Relaxed structures from a DFT study of a Si dangling bond (backed by three Si, a centre of the Pb family) near the interface of nitrided SiO2 on Si(001)

They can include metastable forms and reference structures, such as a clean host or a free molecule. Learned potentials proposed many of the starting structures, and made any amorphous part.

A periodic cell (H4N9O79Si169, net moment 1 μB), relaxed in HSE06:
261
Lattice="12.1738 0 0 0 12.1738 0 0.1774 0.0424 29.7856" pbc="T T T"
O 0.737 5.75 0.161
O 4.877 9.833 0.19
O 7.214 2.589 0.337
Si 10.701 11.73 0.345
Si 1.613 0.295 0.378
Si 8.762 3.045 0.577
Si 4.021 5.376 0.579
Si 10.766 7.879 0.618
Si 6.369 10.362 0.628
Si 5.78 1.912 0.68
O 1.287 3.397 0.666
Si 3.426 9.273 0.732
Si 8.495 6.989 0.751
Si 0.071 6.336 1.579
Si 9.794 1.259 1.753
Si 1.41 2.201 1.773
Si 10.943 9.88 1.821
Si 4.855 3.661 1.922
Si 8.612 4.959 1.908
Si 3.754 7.288 1.894
Si 7.351 8.64 1.919
Si 6.103 0.034 2.017
Si 2.422 10.933 1.969
Si 11.642 1.841 3.121
Si 10.559 5.441 3.107
Si 1.837 6.757 3.14
Si 8.027 0.615 3.23
Si 6.737 4.322 3.214
Si 3.08 2.967 3.269
Si 5.558 7.917 3.256
Si 9.167 9.287 3.256
Si 0.598 10.304 3.254
Si 4.238 11.641 3.31
Si 0.037 0.024 4.542
Si 7.38 2.474 4.546
Si 11.057 3.65 4.537
Si 2.431 4.884 4.497
Si 9.858 7.33 4.454
Si 6.149 6.106 4.614
Si 1.252 8.51 4.598
Si 4.898 9.761 4.578
Si 3.702 1.244 4.703
Si 8.579 11.028 4.672
Si 9.208 3.082 5.9
Si 0.664 4.28 5.923
Si 4.27 5.49 5.891
Si 8.029 6.725 5.877
Si 11.602 7.921 5.928
Si 3.088 9.136 5.936
Si 6.723 10.381 5.948
Si 1.837 0.621 5.965
Si 5.576 1.861 5.96
Si 10.431 11.614 5.97
Si 6.143 0.025 7.315
Si 9.807 1.271 7.293
Si 1.263 2.471 7.3
Si 4.917 3.693 7.284
Si 8.603 4.911 7.268
Si 0.048 6.104 7.284
Si 3.693 7.304 7.284
Si 7.376 8.536 7.261
Si 11.021 9.755 7.294
Si 2.475 10.958 7.294
Si 7.987 0.632 8.643
Si 6.754 4.317 8.625
Si 5.54 7.916 8.621
Si 9.184 9.153 8.64
Si 4.302 11.583 8.646
Si 11.621 1.874 8.662
Si 3.094 3.074 8.652
Si 10.41 5.518 8.652
Si 1.872 6.71 8.653
Si 0.672 10.339 8.663
Si 0.066 0.017 9.979
Si 3.686 1.236 9.99
Si 7.371 2.474 9.964
Si 11.033 3.71 10.008
Si 2.507 4.905 10.029
Si 6.153 6.126 10.022
Si 9.789 7.337 10.021
Si 1.264 8.516 10.037
Si 4.905 9.737 9.987
Si 8.581 10.973 9.999
Si 5.531 1.858 11.294
Si 9.196 3.104 11.322
Si 6.735 10.348 11.328
Si 10.428 11.576 11.33
Si 1.874 0.608 11.363
Si 0.683 4.294 11.385
Si 4.33 5.544 11.403
Si 7.975 6.724 11.397
Si 11.602 7.934 11.403
Si 3.091 9.128 11.388
Si 9.842 1.268 12.612
Si 6.083 12.187 12.625
Si 1.314 2.448 12.71
Si 4.99 3.678 12.677
Si 8.594 4.883 12.747
Si 7.345 8.557 12.741
Si 2.428 10.94 12.741
Si 12.217 6.102 12.76
Si 3.716 7.36 12.821
Si 11.004 9.783 12.75
Si 7.96 0.671 13.836
Si 11.647 1.829 14.032
Si 3.191 3.058 14.013
Si 4.274 11.558 14.029
Si 6.778 4.252 14.107
Si 10.415 5.448 14.138
Si 1.832 6.743 14.141
Si 9.165 9.204 14.086
Si 5.573 7.979 14.19
Si 0.615 10.357 14.184
Si 8.527 11.145 15.284
Si 3.76 1.225 15.371
Si 7.417 2.358 15.35
Si 2.523 4.847 15.359
Si 9.796 7.342 15.394
Si 12.191 0.056 15.506
Si 11.046 3.58 15.486
Si 6.174 6.05 15.487
Si 4.965 9.882 15.539
Si 1.184 8.534 15.601
Si 5.763 1.272 16.605
Si 1.866 0.909 16.723
Si 9.377 2.4 16.66
Si 0.886 3.862 16.703
Si 4.175 5.822 16.713
Si 7.934 6.982 16.723
Si 6.625 11.215 16.676
Si 10.124 12.16 16.668
Si 3.197 8.892 16.8
Si 11.468 7.89 16.879
O 3.72 7.361 17.009
O 7.223 8.479 17.017
O 1.394 2.394 17.257
H 5.588 1.83 17.972
O 0.749 4.856 17.98
O 2.315 12.135 17.988
O 9.034 3.204 18.092
O 4.227 5.168 18.209
N 9.968 11.278 18.194
N 7.189 10.797 18.336
N 3.014 9.482 18.443
O 0.417 10.438 18.359
Si 7.036 9.096 18.519
Si 1.951 10.783 18.806
Si 8.419 6.681 19.014
O 5.569 8.745 19.051
Si 8.492 11.644 19.063
Si 11.204 7.455 19.241
Si 11.201 10.548 19.182
O 8.24 1.077 19.256
O 8.127 8.268 19.408
Si 8.399 2.681 19.49
Si 0.853 5.212 19.547
O 7.176 5.808 19.541
Si 4.069 8.735 19.615
Si 3.819 5.585 19.727
N 9.961 6.203 19.666
O 0.439 6.781 19.726
O 6.922 3.26 19.875
O 3.723 7.186 19.942
N 10.974 9.002 20.046
O 2.354 4.978 20.089
O 11.891 4.34 20.299
O 11.34 11.694 20.343
O 1.963 11.031 20.402
Si 6.561 4.705 20.535
O 8.777 11.137 20.58
Si 10.372 4.792 20.696
O 4.964 4.908 20.654
N 9.399 3.295 20.783
O 4.025 9.61 20.982
Si 10.1 11.671 21.386
Si 2.901 10.576 21.638
Si 10.735 9.016 21.782
O 7.328 4.966 21.939
O 9.84 0.895 22.049
O 10.486 5.325 22.242
O 9.423 8.204 22.246
Si 9.314 2.389 22.294
O 3.465 11.934 22.302
O 10.498 10.505 22.4
O 12.028 8.472 22.59
O 2.139 9.719 22.761
O 7.856 2.209 23.018
O 5.832 0.506 23.072
O 10.382 2.994 23.327
Si 7.041 5.635 23.381
Si 10.982 4.474 23.534
O 5.443 5.538 23.463
O 7.444 7.195 23.53
Si 4.3 0.308 23.558
O 0.414 4.436 23.628
Si 0.928 9.115 23.619
Si 8.738 8.161 23.722
Si 6.979 1.217 23.973
O 2.891 5.252 24.009
O 3.839 1.754 24.16
O 8.375 9.636 24.316
O 7.774 4.767 24.537
O 7.898 0.057 24.569
Si 4.37 5.431 24.633
O 1.401 7.924 24.599
O 0.351 10.283 24.562
Si 1.571 4.65 24.723
H 9.664 7.53 24.656
O 4.165 11.385 24.742
O 10.349 5.019 24.911
O 10.267 11.434 25.088
O 6.176 1.954 25.214
Si 8.714 10.985 25.163
Si 4.621 2.453 25.428
O 4.659 4.074 25.467
O 4.528 6.78 25.509
O 1.888 3.31 25.558
Si 8.954 4.63 25.643
Si 11.641 10.91 25.743
O 1.103 5.665 25.865
O 5.35 9.385 25.911
Si 0.881 7.234 25.966
O 11.485 7.421 26.247
Si 4.353 10.653 26.152
O 9.039 3.142 26.271
Si 5.252 7.858 26.477
O 0.322 12.044 26.502
O 2.975 10.008 26.724
O 8.353 10.772 26.722
O 8.686 5.647 26.847
O 6.723 7.361 26.84
N 3.777 2.056 26.901
O 11.245 9.862 26.898
Si 2.29 2.935 27.082
O 1.674 7.802 27.237
O 9.203 8.183 27.26
Si 10.798 8.391 27.333
O 4.835 11.755 27.255
O 10.797 1.509 27.493
Si 8.137 6.999 27.503
Si 9.389 2.272 27.601
O 1.155 2.009 27.717
Si 2.855 8.744 27.739
Si 12.234 0.847 27.768
H 7.268 1.347 27.805
O 4.27 7.944 27.763
N 8.232 1.052 27.87
Si 4.206 0.858 28.055
O 2.329 4.231 28.077
Si 8.444 11.554 28.137
O 11.32 8.093 28.817
O 9.526 3.313 28.853
O 9.867 11.341 28.908
O 2.947 0.438 28.986
O 5.343 1.485 29.021
O 7.954 6.776 29.078
O 7.309 10.857 29.054
H 5.101 5.623 29.203
O 2.569 9.189 29.25
N 0.211 0.12 29.355
Si 2.082 4.686 29.63

A periodic cell (H4N9O79Si169, charge +1), relaxed in HSE06:
261
Lattice="12.1738 0 0 0 12.1738 0 0.1774 0.0424 29.7856" pbc="T T T"
O 0.741 5.753 0.162
O 4.876 9.833 0.191
O 7.216 2.588 0.339
Si 10.701 11.73 0.343
Si 1.613 0.294 0.376
Si 8.763 3.046 0.575
Si 4.024 5.378 0.578
Si 10.766 7.879 0.619
Si 6.368 10.363 0.627
Si 5.78 1.91 0.677
O 1.289 3.402 0.671
Si 3.426 9.272 0.731
Si 8.494 6.989 0.751
Si 0.074 6.337 1.578
Si 9.795 1.26 1.752
Si 1.411 2.202 1.772
Si 10.943 9.881 1.821
Si 4.857 3.66 1.919
Si 8.614 4.959 1.907
Si 3.756 7.288 1.895
Si 7.352 8.641 1.919
Si 6.103 0.035 2.017
Si 2.422 10.934 1.968
Si 11.643 1.841 3.12
Si 10.561 5.442 3.106
Si 1.839 6.758 3.14
Si 8.028 0.616 3.229
Si 6.739 4.322 3.212
Si 3.083 2.968 3.268
Si 5.559 7.919 3.257
Si 9.168 9.288 3.257
Si 0.599 10.304 3.253
Si 4.238 11.642 3.309
Si 0.04 0.025 4.542
Si 7.382 2.475 4.544
Si 11.059 3.651 4.536
Si 2.434 4.885 4.497
Si 9.859 7.33 4.453
Si 6.151 6.106 4.612
Si 1.254 8.51 4.597
Si 4.901 9.763 4.578
Si 3.705 1.245 4.703
Si 8.58 11.03 4.672
Si 9.21 3.083 5.899
Si 0.667 4.281 5.922
Si 4.273 5.49 5.891
Si 8.03 6.726 5.875
Si 11.603 7.922 5.926
Si 3.091 9.137 5.935
Si 6.725 10.384 5.95
Si 1.84 0.622 5.964
Si 5.579 1.863 5.959
Si 10.433 11.615 5.968
Si 6.147 0.03 7.318
Si 9.81 1.272 7.292
Si 1.266 2.473 7.299
Si 4.921 3.693 7.285
Si 8.604 4.913 7.268
Si 0.051 6.106 7.282
Si 3.698 7.305 7.283
Si 7.377 8.537 7.259
Si 11.023 9.756 7.292
Si 2.48 10.959 7.294
Si 7.991 0.64 8.645
Si 6.757 4.32 8.627
Si 10.413 5.52 8.648
Si 1.876 6.711 8.65
Si 5.544 7.918 8.622
Si 9.185 9.155 8.637
Si 4.308 11.584 8.648
Si 11.623 1.875 8.659
Si 3.097 3.072 8.651
Si 0.675 10.341 8.659
Si 0.07 0.018 9.975
Si 3.689 1.235 9.992
Si 7.377 2.483 9.971
Si 11.036 3.713 10.005
Si 2.513 4.908 10.027
Si 6.155 6.129 10.026
Si 9.79 7.34 10.016
Si 1.271 8.519 10.032
Si 4.913 9.738 9.99
Si 8.581 10.975 9.996
Si 5.534 1.86 11.294
Si 9.207 3.114 11.329
Si 6.741 10.356 11.335
Si 10.426 11.586 11.32
Si 1.874 0.607 11.363
Si 0.69 4.286 11.377
Si 4.332 5.54 11.406
Si 7.98 6.729 11.399
Si 11.606 7.938 11.39
Si 3.095 9.131 11.388
Si 6.08 0.018 12.631
Si 9.841 1.269 12.613
Si 1.32 2.447 12.71
Si 4.996 3.677 12.679
Si 12.224 6.107 12.742
Si 7.348 8.558 12.749
Si 11.009 9.788 12.736
Si 2.438 10.942 12.745
Si 8.594 4.895 12.76
Si 3.729 7.367 12.821
Si 7.957 0.682 13.836
Si 11.649 1.826 14.024
Si 3.199 3.048 14.014
Si 4.274 11.565 14.042
Si 6.781 4.25 14.114
Si 10.448 5.437 14.134
Si 1.842 6.713 14.119
Si 9.172 9.245 14.078
Si 5.58 7.984 14.198
Si 0.601 10.381 14.171
Si 8.52 11.165 15.294
Si 3.757 1.227 15.393
Si 7.415 2.359 15.36
Si 2.539 4.834 15.358
Si 9.785 7.355 15.391
Si 12.191 0.069 15.515
Si 11.05 3.566 15.486
Si 6.182 6.053 15.484
Si 4.973 9.887 15.543
Si 1.222 8.541 15.572
Si 5.763 1.279 16.622
Si 1.858 0.921 16.746
Si 9.374 2.405 16.669
Si 0.887 3.867 16.695
Si 4.188 5.82 16.709
Si 7.931 6.978 16.739
Si 6.62 11.221 16.69
Si 10.123 12.168 16.675
Si 11.519 7.835 16.844
Si 3.217 8.893 16.807
O 3.713 7.354 16.997
O 7.233 8.479 17.023
O 1.389 2.411 17.285
O 0.709 4.925 17.93
H 5.596 1.835 17.99
O 2.277 12.126 18.003
O 9.034 3.213 18.096
O 4.246 5.167 18.201
N 9.966 11.252 18.187
O 0.397 10.391 18.349
N 7.185 10.793 18.345
N 3.007 9.473 18.442
Si 7.029 9.094 18.526
Si 1.933 10.762 18.811
Si 8.41 6.678 19.029
O 5.558 8.735 19.039
Si 8.491 11.637 19.067
O 8.255 1.073 19.24
Si 11.196 10.556 19.198
Si 11.192 7.454 19.294
O 8.118 8.265 19.417
Si 8.399 2.678 19.493
Si 0.848 5.213 19.518
O 7.176 5.793 19.541
Si 4.062 8.727 19.621
Si 3.822 5.576 19.717
N 9.962 6.204 19.667
O 0.439 6.785 19.718
O 6.919 3.248 19.879
O 3.714 7.176 19.936
O 2.349 4.962 20.038
N 10.961 9.005 20.05
O 11.887 4.33 20.253
O 11.341 11.706 20.342
O 1.936 10.998 20.405
Si 6.557 4.692 20.543
O 4.958 4.897 20.65
O 8.785 11.137 20.581
Si 10.377 4.774 20.695
N 9.397 3.292 20.783
O 4.02 9.608 20.978
Si 10.101 11.681 21.393
Si 2.891 10.568 21.644
Si 10.729 9.02 21.801
O 7.326 4.962 21.941
O 9.838 0.904 22.047
O 10.511 5.32 22.229
Si 9.302 2.393 22.303
O 9.416 8.208 22.251
O 3.453 11.931 22.294
O 10.505 10.514 22.401
O 12.03 8.473 22.585
O 2.142 9.703 22.765
O 7.84 2.206 23.009
O 5.822 0.497 23.068
O 10.369 3.001 23.331
Si 7.033 5.632 23.386
Si 10.985 4.474 23.538
O 5.436 5.532 23.457
O 7.434 7.195 23.521
Si 4.289 0.302 23.557
O 0.415 4.423 23.627
Si 0.928 9.108 23.628
Si 8.725 8.16 23.73
Si 6.968 1.21 23.97
O 2.886 5.252 24.01
O 3.833 1.749 24.157
O 8.37 9.638 24.315
O 7.773 4.768 24.537
O 7.9 0.056 24.557
Si 4.366 5.428 24.633
O 1.393 7.913 24.602
O 0.347 10.279 24.56
Si 1.569 4.644 24.727
H 9.652 7.524 24.659
O 4.15 11.376 24.735
O 10.345 5.032 24.903
O 10.266 11.429 25.084
O 6.17 1.947 25.21
Si 8.711 10.987 25.164
Si 4.615 2.449 25.427
O 4.657 4.069 25.462
O 4.531 6.776 25.506
O 1.889 3.305 25.56
Si 8.954 4.635 25.645
Si 11.64 10.909 25.745
O 1.088 5.656 25.865
O 5.344 9.382 25.905
Si 0.874 7.225 25.972
Si 4.345 10.648 26.149
O 11.479 7.422 26.249
O 9.046 3.147 26.268
Si 5.251 7.856 26.476
O 0.321 12.046 26.499
O 2.968 10.001 26.722
O 8.349 10.777 26.721
O 8.688 5.653 26.846
O 6.723 7.363 26.837
N 3.777 2.053 26.902
O 11.245 9.863 26.9
Si 2.29 2.933 27.086
O 1.673 7.792 27.239
O 4.83 11.751 27.247
O 9.2 8.188 27.263
Si 10.795 8.393 27.337
O 10.797 1.509 27.492
Si 8.135 7.003 27.505
Si 9.391 2.275 27.6
O 1.156 2.008 27.722
Si 2.853 8.738 27.739
Si 12.234 0.846 27.768
H 7.268 1.353 27.802
O 4.269 7.941 27.762
N 8.232 1.056 27.866
Si 4.206 0.853 28.054
O 2.331 4.231 28.077
Si 8.442 11.558 28.137
O 11.32 8.095 28.82
O 9.527 3.315 28.853
O 9.865 11.343 28.908
O 2.948 0.434 28.986
O 5.345 1.478 29.019
O 7.952 6.777 29.079
O 7.307 10.862 29.054
H 5.108 5.628 29.205
O 2.568 9.185 29.251
N 0.21 0.118 29.355
Si 2.084 4.688 29.63

A periodic cell (H4N9O79Si169, charge -1), relaxed in HSE06:
261
Lattice="12.1738 0 0 0 12.1738 0 0.1774 0.0424 29.7856" pbc="T T T"
O 0.738 5.743 0.165
O 4.879 9.829 0.191
O 7.218 2.585 0.34
Si 10.705 11.728 0.348
Si 1.617 0.291 0.384
Si 8.765 3.042 0.58
Si 4.022 5.369 0.584
Si 10.772 7.875 0.619
Si 6.372 10.358 0.63
Si 5.784 1.909 0.689
O 1.289 3.389 0.666
Si 3.429 9.268 0.734
Si 8.501 6.983 0.75
Si 0.073 6.33 1.584
Si 9.796 1.256 1.756
Si 1.412 2.197 1.778
Si 10.945 9.876 1.821
Si 4.857 3.656 1.929
Si 8.615 4.955 1.911
Si 3.755 7.283 1.896
Si 7.353 8.633 1.917
Si 6.105 0.029 2.02
Si 2.424 10.927 1.971
Si 11.643 1.837 3.124
Si 10.562 5.436 3.111
Si 1.838 6.752 3.144
Si 8.029 0.61 3.234
Si 6.74 4.318 3.219
Si 3.081 2.963 3.274
Si 5.56 7.911 3.257
Si 9.169 9.281 3.256
Si 0.599 10.299 3.256
Si 4.239 11.636 3.313
Si 0.037 0.019 4.545
Si 7.38 2.468 4.55
Si 11.057 3.645 4.541
Si 2.431 4.879 4.502
Si 9.858 7.325 4.457
Si 6.149 6.102 4.617
Si 1.252 8.505 4.601
Si 4.899 9.755 4.58
Si 3.701 1.237 4.706
Si 8.579 11.021 4.674
Si 9.208 3.077 5.904
Si 0.663 4.275 5.928
Si 4.27 5.485 5.895
Si 8.029 6.72 5.88
Si 11.601 7.916 5.931
Si 3.088 9.131 5.939
Si 1.835 0.616 5.968
Si 5.575 1.855 5.963
Si 6.723 10.375 5.951
Si 10.43 11.608 5.973
Si 6.141 0.018 7.317
Si 9.806 1.266 7.297
Si 1.26 2.466 7.305
Si 4.915 3.686 7.287
Si 8.602 4.906 7.272
Si 0.045 6.099 7.289
Si 3.691 7.298 7.287
Si 7.375 8.53 7.264
Si 11.02 9.749 7.298
Si 2.471 10.952 7.297
Si 7.985 0.626 8.646
Si 6.752 4.31 8.627
Si 5.538 7.911 8.623
Si 9.183 9.146 8.645
Si 4.298 11.577 8.646
Si 11.617 1.869 8.668
Si 3.091 3.07 8.655
Si 10.407 5.514 8.658
Si 1.868 6.706 8.658
Si 0.669 10.333 8.668
Si 3.682 1.231 9.992
Si 7.37 2.468 9.967
Si 11.029 3.706 10.015
Si 2.502 4.901 10.034
Si 6.149 6.118 10.023
Si 9.787 7.333 10.029
Si 1.256 8.509 10.044
Si 4.898 9.732 9.986
Si 8.58 10.967 10.002
Si 0.061 12.185 9.984
Si 5.528 1.856 11.295
Si 9.191 3.1 11.33
Si 6.728 10.342 11.323
Si 10.426 11.564 11.339
Si 1.871 0.602 11.365
Si 0.676 4.296 11.393
Si 4.324 5.547 11.406
Si 7.967 6.717 11.398
Si 11.597 7.929 11.416
Si 3.085 9.123 11.391
Si 9.842 1.26 12.616
Si 6.081 12.181 12.621
Si 1.309 2.445 12.709
Si 4.987 3.68 12.674
Si 7.335 8.553 12.733
Si 2.412 10.932 12.743
Si 8.596 4.883 12.754
Si 12.212 6.098 12.777
Si 3.697 7.355 12.831
Si 10.996 9.777 12.769
Si 7.96 0.656 13.838
Si 11.651 1.813 14.038
Si 3.187 3.063 14.007
Si 4.269 11.55 14.016
Si 6.772 4.257 14.107
Si 9.152 9.164 14.089
Si 10.404 5.454 14.157
Si 1.814 6.764 14.169
Si 5.561 7.98 14.186
Si 0.619 10.328 14.204
Si 3.758 1.222 15.348
Si 7.413 2.356 15.339
Si 8.526 11.116 15.274
Si 2.515 4.852 15.353
Si 9.84 7.352 15.43
Si 12.187 0.033 15.512
Si 11.04 3.57 15.476
Si 6.17 6.058 15.491
Si 4.939 9.878 15.541
Si 1.094 8.51 15.66
Si 5.758 1.266 16.586
Si 9.372 2.387 16.649
Si 1.873 0.905 16.71
Si 0.88 3.856 16.691
Si 4.164 5.834 16.71
Si 7.944 6.995 16.708
Si 6.619 11.208 16.663
Si 10.111 12.152 16.657
Si 3.148 8.893 16.796
Si 11.259 8.37 16.927
O 3.706 7.37 17.011
O 7.214 8.485 17.009
O 1.398 2.389 17.237
H 5.578 1.828 17.951
O 0.739 4.833 17.974
O 2.375 12.164 17.979
O 9.029 3.189 18.085
O 4.221 5.177 18.207
N 9.948 11.362 18.211
N 7.181 10.807 18.327
N 3.018 9.501 18.446
O 0.452 10.527 18.379
Si 7.039 9.105 18.51
Si 1.98 10.826 18.813
Si 8.415 6.69 19.002
O 5.575 8.751 19.056
Si 11.185 10.516 19.122
Si 8.47 11.672 19.067
Si 11.193 7.462 19.156
O 8.172 1.094 19.285
O 8.133 8.282 19.396
Si 8.382 2.693 19.486
Si 0.838 5.223 19.53
O 7.144 5.856 19.543
Si 4.071 8.746 19.605
Si 3.805 5.598 19.721
N 9.942 6.192 19.656
O 0.423 6.784 19.687
O 6.912 3.3 19.858
O 3.717 7.199 19.937
N 10.974 8.991 20.037
O 2.341 4.992 20.082
O 11.885 4.35 20.301
O 11.331 11.647 20.326
O 2.009 11.086 20.408
Si 6.546 4.737 20.522
O 8.749 11.147 20.58
Si 10.361 4.804 20.682
O 4.948 4.925 20.659
N 9.393 3.295 20.778
O 4.033 9.608 20.987
Si 10.098 11.651 21.362
Si 2.92 10.586 21.637
Si 10.741 9.009 21.757
O 7.322 4.979 21.93
O 9.854 0.882 22.034
O 10.479 5.322 22.241
O 9.436 8.187 22.246
Si 9.335 2.376 22.274
O 3.492 11.934 22.32
O 10.477 10.491 22.396
O 12.031 8.477 22.59
O 2.142 9.738 22.76
O 7.883 2.207 23.029
O 5.853 0.515 23.082
O 10.407 2.979 23.311
Si 7.051 5.637 23.374
Si 10.99 4.465 23.516
O 5.454 5.539 23.474
O 7.452 7.196 23.541
Si 4.323 0.312 23.568
O 0.425 4.436 23.622
Si 0.931 9.121 23.607
Si 8.755 8.157 23.716
Si 7.002 1.224 23.98
O 2.904 5.247 24.013
O 3.858 1.758 24.169
O 8.385 9.63 24.321
O 7.786 4.763 24.528
O 7.905 0.055 24.587
Si 4.38 5.431 24.639
O 1.412 7.93 24.591
O 0.361 10.28 24.57
Si 1.577 4.65 24.719
H 9.673 7.528 24.659
O 4.193 11.395 24.759
O 10.365 4.999 24.906
O 10.275 11.431 25.099
O 6.194 1.961 25.223
Si 8.723 10.978 25.164
Si 4.639 2.457 25.435
O 4.669 4.077 25.482
O 4.533 6.782 25.516
O 1.892 3.311 25.56
Si 8.966 4.624 25.632
Si 11.65 10.905 25.747
O 1.114 5.668 25.86
O 5.365 9.385 25.924
Si 0.893 7.237 25.954
O 11.497 7.422 26.244
Si 4.371 10.655 26.164
O 9.04 3.138 26.273
Si 5.263 7.855 26.483
O 0.328 12.042 26.508
O 2.99 10.01 26.73
O 8.361 10.762 26.726
O 8.7 5.644 26.835
O 6.731 7.355 26.848
N 3.786 2.055 26.906
O 11.255 9.86 26.907
Si 2.296 2.934 27.081
O 1.685 7.804 27.229
O 9.214 8.177 27.266
Si 10.81 8.386 27.334
O 4.847 11.754 27.272
O 10.803 1.511 27.499
Si 8.15 6.991 27.501
Si 9.392 2.27 27.602
O 1.163 2.007 27.718
Si 2.864 8.742 27.739
Si 12.24 0.846 27.772
H 7.273 1.34 27.792
O 4.28 7.943 27.769
N 8.238 1.046 27.869
Si 4.211 0.859 28.062
O 2.333 4.229 28.079
Si 8.449 11.548 28.138
O 11.332 8.083 28.818
O 9.527 3.31 28.855
O 9.871 11.339 28.91
O 2.95 0.439 28.991
O 5.344 1.49 29.028
O 7.968 6.759 29.075
O 7.313 10.854 29.057
H 5.101 5.615 29.206
O 2.573 9.184 29.25
N 0.215 0.119 29.359
Si 2.084 4.681 29.633
